Relaxed surfaces of CdMgTe2 (R3m)

Miller indices refer to the conventional cell with roughly a = 4.5 Å, c = 22.1 Å. A slab's termination, or an adsorbate's site, needn't be the most stable one. Unless it was free, the lattice is the bulk crystal's, which may come from another functional.

A (11-20) slab (7 Cd, 7 Mg and 14 Te atoms), relaxed in r2SCAN+rVV10:
28
Lattice="7.9229 0 0 -2.6527 7.4843 0 0 0 28.1334" pbc="T T F"
Te 5.302 4.629 6.931
Te 2.728 0.903 7.02
Mg 2.938 3.524 7.741
Cd -2.325 7.248 7.754
Cd 6.485 3.82 9.339
Mg 3.864 0.047 9.388
Te 6.491 0.988 9.512
Te 1.248 4.739 9.528
Te 2.619 0.985 11.745
Te 5.181 4.703 11.732
Cd 7.87 0.048 11.8
Mg 2.54 3.78 11.809
Mg 3.862 0.05 14.067
Te 6.494 0.978 14.067
Cd 6.507 3.803 14.067
Te 1.251 4.746 14.067
Cd 7.87 0.048 16.333
Mg 2.54 3.78 16.324
Te 2.619 0.985 16.388
Te 5.181 4.703 16.401
Te 6.491 0.988 18.621
Te 1.248 4.739 18.606
Mg 3.864 0.047 18.746
Cd 6.485 3.82 18.794
Mg 2.938 3.524 20.392
Cd -2.325 7.248 20.379
Te 2.728 0.903 21.113
Te 5.302 4.629 21.202

A (01-18) slab (7 Cd, 7 Mg and 14 Te atoms), relaxed in r2SCAN+rVV10 with the first 12 atoms held:
28
Lattice="4.5845 0 0 0 12.9561 0 0 0 28.1659" pbc="T T F"
Te 0 1.561 11.767
Cd 2.292 3.205 11.803
Te 0 8.078 11.822
Mg 2.292 9.665 11.777
Te 2.292 4.833 14.111
Mg 0 6.421 14.065
Te 2.292 11.272 14.055
Cd 0 12.917 14.091
Te 0 8.028 16.344
Te 0 1.589 16.399
Mg 2.292 3.176 16.353
Cd 2.292 9.673 16.379
Te 0 7.922 6.972
Te 0 1.456 7.068
Mg 2.292 2.748 7.758
Cd 2.292 9.237 7.775
Mg 0 0 9.409
Cd 0 6.534 9.417
Te 2.292 4.861 9.507
Te 2.292 11.353 9.569
Te 2.292 4.829 18.596
Te 2.292 11.34 18.658
Mg 0 12.945 18.729
Cd 0 6.5 18.767
Cd 2.292 2.698 20.368
Mg 2.292 9.221 20.404
Te 0 1.366 21.138
Te 0 7.955 21.155

A (10-14) slab (10 Cd, 10 Mg and 20 Te atoms), relaxed in r2SCAN+rVV10 with the first 20 atoms held:
40
Lattice="9.1537 0 0 0 9.169 0 0 0 30.5934" pbc="T T F"
Te 6.902 0 12.035
Te 6.902 4.584 12.035
Te 2.27 0 12.074
Te 2.27 4.584 12.074
Cd 4.598 0 13.668
Mg 9.149 0 13.686
Cd 4.598 4.584 13.668
Mg 9.149 4.584 13.686
Te 0.045 2.292 15.274
Te 4.566 2.292 15.313
Te 0.045 6.877 15.274
Te 4.566 6.877 15.313
Mg 2.291 2.292 16.925
Cd 6.894 2.292 16.907
Mg 2.291 6.877 16.925
Cd 6.894 6.877 16.907
Te 2.341 0 18.513
Te 2.341 4.584 18.513
Te 6.862 0 18.552
Te 6.862 4.584 18.552
Cd 9.119 -0.001 8.588
Te 9.126 2.62 8.731
Te 9.125 6.548 8.733
Te 4.622 2.173 8.79
Te 4.62 6.994 8.791
Mg 4.501 4.583 9.914
Cd 2.283 2.201 10.336
Cd 2.282 6.966 10.338
Mg 6.876 2.233 10.383
Mg 6.874 6.936 10.383
Cd 0.117 4.583 20.241
Mg 4.529 4.588 20.212
Cd 0.116 9.168 20.241
Mg 4.531 9.166 20.212
Mg 6.937 6.874 20.725
Te 4.484 6.877 21.746
Te 4.899 2.292 21.791
Te 8.818 2.291 21.881
Te 0.189 6.875 21.872
Cd 2.287 2.291 22.004

A (01-15) slab (5 Cd, 5 Mg and 10 Te atoms), relaxed in r2SCAN+rVV10 with the first 8 atoms held:
20
Lattice="4.5845 0 0 2.2922 9.9776 0 0 0 28.1154" pbc="T T F"
Cd 4.584 9.428 11.668
Te 2.292 7.819 12.011
Mg 4.584 3.099 13.133
Te 2.292 1.565 13.542
Cd 2.292 6.795 14.64
Te 4.584 5.186 14.982
Mg 2.292 0.466 16.105
Te 2.292 8.909 16.513
Te 2.292 6.514 7.4
Mg 4.584 7.872 7.825
Te 2.292 0.451 8.848
Cd 4.584 1.919 9.284
Mg 2.292 5.815 10.097
Te 4.584 4.289 10.58
Te 2.292 2.663 17.758
Cd 4.584 4.34 17.821
Mg 2.292 7.767 19.231
Te 4.584 6.303 19.682
Cd 2.292 0.97 19.991
Te 2.292 9.896 21.051
